Relaxed structures: P63/mmc Ru(10-10) on C2/m SrBi2O4(100)

7 cells of Ru(10-10) on 3 of SrBi2O4(100), with [0001] along [010]; the film is strained by +1.7% and −4.2% in the plane and +1.1% along its normal. The learned potential PET-MAD placed the film on the substrate, for up to three pairs of terminations. DFT then relaxed up to 6 Å on each side of the interface, with the rest of the substrate held and the rest of the film rigid, and the same atoms of each slab alone.

The interface (Bi24O48Ru70Sr12), relaxed in r2SCAN+rVV10:
154
Lattice="4.3374 0 0 0 18.107 0 0 0 43.2" pbc="T T F"
Bi 2.169 3.102 7.236
Bi 2.169 9.137 7.236
Bi 2.169 15.173 7.236
O 0.003 3.734 7.534
O 0.003 9.77 7.534
O 0.003 15.806 7.534
O 2.171 5.21 7.58
O 2.171 11.246 7.58
O 2.171 17.282 7.58
Bi 4.337 5.894 7.661
Bi 4.337 11.93 7.661
Bi 4.337 17.965 7.661
O 2.171 2.382 9.13
O 2.171 8.418 9.13
O 2.171 14.454 9.13
O 0.001 5.843 9.675
O 0.001 11.879 9.675
O 0.001 17.914 9.675
Sr 0.001 3.428 10.294
Sr 0.001 9.464 10.294
Sr 0.001 15.499 10.294
Sr 2.17 0.557 10.816
Sr 2.17 6.593 10.816
Sr 2.17 12.628 10.816
O 2.169 4.189 11.444
O 2.169 10.224 11.444
O 2.169 16.26 11.444
O 0 1.597 11.984
O 0 7.633 11.984
O 0 13.669 11.984
Bi 2.169 4.112 13.459
Bi 2.169 10.148 13.459
Bi 2.169 16.184 13.459
O 2.169 0.244 13.611
O 0 4.797 13.605
O 2.169 6.28 13.611
O 0 10.832 13.605
O 2.169 12.316 13.611
O 0 16.868 13.605
Bi 0 0.891 13.898
Bi 0 6.927 13.898
Bi 0 12.962 13.898
Bi 0 3.786 16.787
Bi 0 9.822 16.787
Bi 0 15.857 16.787
O 2.169 4.433 17.073
O 0 5.916 17.079
O 2.169 10.468 17.073
O 0 11.952 17.079
O 2.169 16.504 17.073
O 0 17.987 17.079
Bi 2.169 0.565 17.226
Bi 2.169 6.6 17.226
Bi 2.169 12.636 17.226
O 0 3.08 18.701
O 0 9.115 18.701
O 0 15.151 18.701
O 2.168 0.49 19.234
O 2.168 6.503 19.235
O 2.168 12.498 19.233
Sr 2.168 4.083 19.798
Sr 2.168 16.194 19.829
Sr 2.168 10.132 19.936
Sr 4.337 1.226 20.378
Sr 4.337 7.207 20.387
Sr 4.337 13.297 20.384
O 4.337 4.794 21.005
O 4.337 16.951 21.103
O 4.337 10.948 21.257
O 2.168 14.331 21.413
O 2.168 2.279 21.496
O 2.168 8.22 21.577
O 4.335 1.026 23.001
Bi 4.336 4.617 23.049
O 4.336 6.776 23.003
O 4.335 13.322 23.046
Bi 4.336 16.983 23.165
Bi 4.336 11.168 23.321
Bi 2.167 1.71 23.438
Bi 2.167 14.071 23.42
Bi 2.168 7.45 23.451
O 2.167 5.131 23.69
O 2.168 17.626 23.678
O 2.167 11.898 23.825
Ru 2.164 4.791 25.872
Ru 2.165 17.674 25.904
Ru 2.165 2.179 26.02
Ru 2.164 9.903 26.019
Ru 2.165 12.451 25.966
Ru 2.165 15.075 25.974
Ru 2.165 7.354 26.063
Ru 4.334 0.863 26.697
Ru 4.334 3.476 26.678
Ru 4.334 6.043 26.713
Ru 4.333 8.632 26.731
Ru 4.334 11.201 26.713
Ru 4.334 13.783 26.705
Ru 4.334 16.386 26.665
Ru 2.165 0.861 28.218
Ru 2.165 3.468 28.216
Ru 2.165 6.024 28.247
Ru 2.165 11.216 28.248
Ru 2.165 13.8 28.217
Ru 2.165 16.386 28.196
Ru 2.165 8.647 28.26
Ru 4.333 2.158 29.003
Ru 4.333 4.742 29.009
Ru 4.334 7.327 29.029
Ru 4.334 9.921 29.033
Ru 4.334 12.511 29.014
Ru 4.334 15.093 29.001
Ru 4.334 17.68 28.994
Ru 2.165 2.158 30.589
Ru 2.165 4.744 30.604
Ru 2.165 7.331 30.6
Ru 2.165 9.922 30.611
Ru 2.165 12.508 30.597
Ru 2.165 15.097 30.588
Ru 2.165 17.68 30.594
Ru 4.333 0.867 31.388
Ru 4.333 3.453 31.388
Ru 4.333 6.04 31.388
Ru 4.333 8.627 31.388
Ru 4.333 11.214 31.388
Ru 4.333 13.8 31.388
Ru 4.333 16.387 31.388
Ru 2.164 0.865 32.966
Ru 2.164 3.452 32.966
Ru 2.164 6.038 32.966
Ru 2.164 8.625 32.966
Ru 2.164 11.212 32.966
Ru 2.164 13.799 32.966
Ru 2.164 16.385 32.966
Ru 4.336 2.158 33.755
Ru 4.336 4.745 33.755
Ru 4.336 7.332 33.755
Ru 4.336 9.918 33.755
Ru 4.336 12.505 33.755
Ru 4.336 15.092 33.755
Ru 4.336 17.678 33.755
Ru 2.163 2.158 35.285
Ru 2.163 4.744 35.285
Ru 2.163 7.331 35.285
Ru 2.163 9.918 35.285
Ru 2.163 12.504 35.285
Ru 2.163 15.091 35.285
Ru 2.163 17.678 35.285
Ru 4.329 0.864 35.97
Ru 4.329 3.451 35.97
Ru 4.329 6.038 35.97
Ru 4.329 8.624 35.97
Ru 4.329 11.211 35.97
Ru 4.329 13.798 35.97
Ru 4.329 16.384 35.97

The strained slab of P63/mmc Ru(10-10) alone (Ru70), relaxed in r2SCAN+rVV10:
70
Lattice="4.3374 0 0 0 18.107 0 0 0 23.04" pbc="T T F"
Ru 2.166 2.138 6.508
Ru 2.166 4.724 6.508
Ru 2.166 7.311 6.508
Ru 2.166 9.898 6.508
Ru 2.166 12.484 6.508
Ru 2.165 15.071 6.508
Ru 2.166 17.658 6.508
Ru 4.335 0.844 7.209
Ru 4.335 3.431 7.209
Ru 4.335 6.018 7.209
Ru 4.335 8.604 7.209
Ru 4.335 11.191 7.209
Ru 4.335 13.778 7.209
Ru 4.335 16.365 7.209
Ru 2.166 0.844 8.755
Ru 2.167 3.431 8.755
Ru 2.167 6.017 8.755
Ru 2.166 8.604 8.755
Ru 2.166 11.191 8.755
Ru 2.167 13.778 8.755
Ru 2.166 16.364 8.755
Ru 4.335 2.138 9.547
Ru 4.335 4.724 9.547
Ru 4.335 7.311 9.547
Ru 4.335 9.898 9.547
Ru 4.335 12.484 9.547
Ru 4.335 15.071 9.547
Ru 4.335 17.658 9.547
Ru 2.166 2.138 11.113
Ru 2.166 4.724 11.113
Ru 2.166 7.311 11.113
Ru 2.166 9.898 11.113
Ru 2.166 12.484 11.113
Ru 2.166 15.071 11.113
Ru 2.166 17.658 11.113
Ru 4.334 0.845 11.912
Ru 4.334 3.431 11.912
Ru 4.334 6.018 11.912
Ru 4.334 8.605 11.912
Ru 4.334 11.191 11.912
Ru 4.334 13.778 11.912
Ru 4.334 16.365 11.912
Ru 2.166 0.843 13.491
Ru 2.166 3.43 13.491
Ru 2.166 6.016 13.491
Ru 2.166 8.603 13.491
Ru 2.166 11.19 13.491
Ru 2.166 13.777 13.491
Ru 2.166 16.363 13.491
Ru 0 2.136 14.279
Ru 0 4.723 14.279
Ru 0 7.31 14.279
Ru 0 9.896 14.279
Ru 0 12.483 14.279
Ru 0 15.07 14.279
Ru 0 17.657 14.279
Ru 2.164 2.135 15.809
Ru 2.164 4.722 15.809
Ru 2.164 7.309 15.809
Ru 2.164 9.896 15.809
Ru 2.164 12.482 15.809
Ru 2.164 15.069 15.809
Ru 2.164 17.656 15.809
Ru 4.33 0.842 16.495
Ru 4.33 3.429 16.495
Ru 4.33 6.016 16.495
Ru 4.33 8.602 16.495
Ru 4.33 11.189 16.495
Ru 4.33 13.776 16.495
Ru 4.33 16.363 16.495
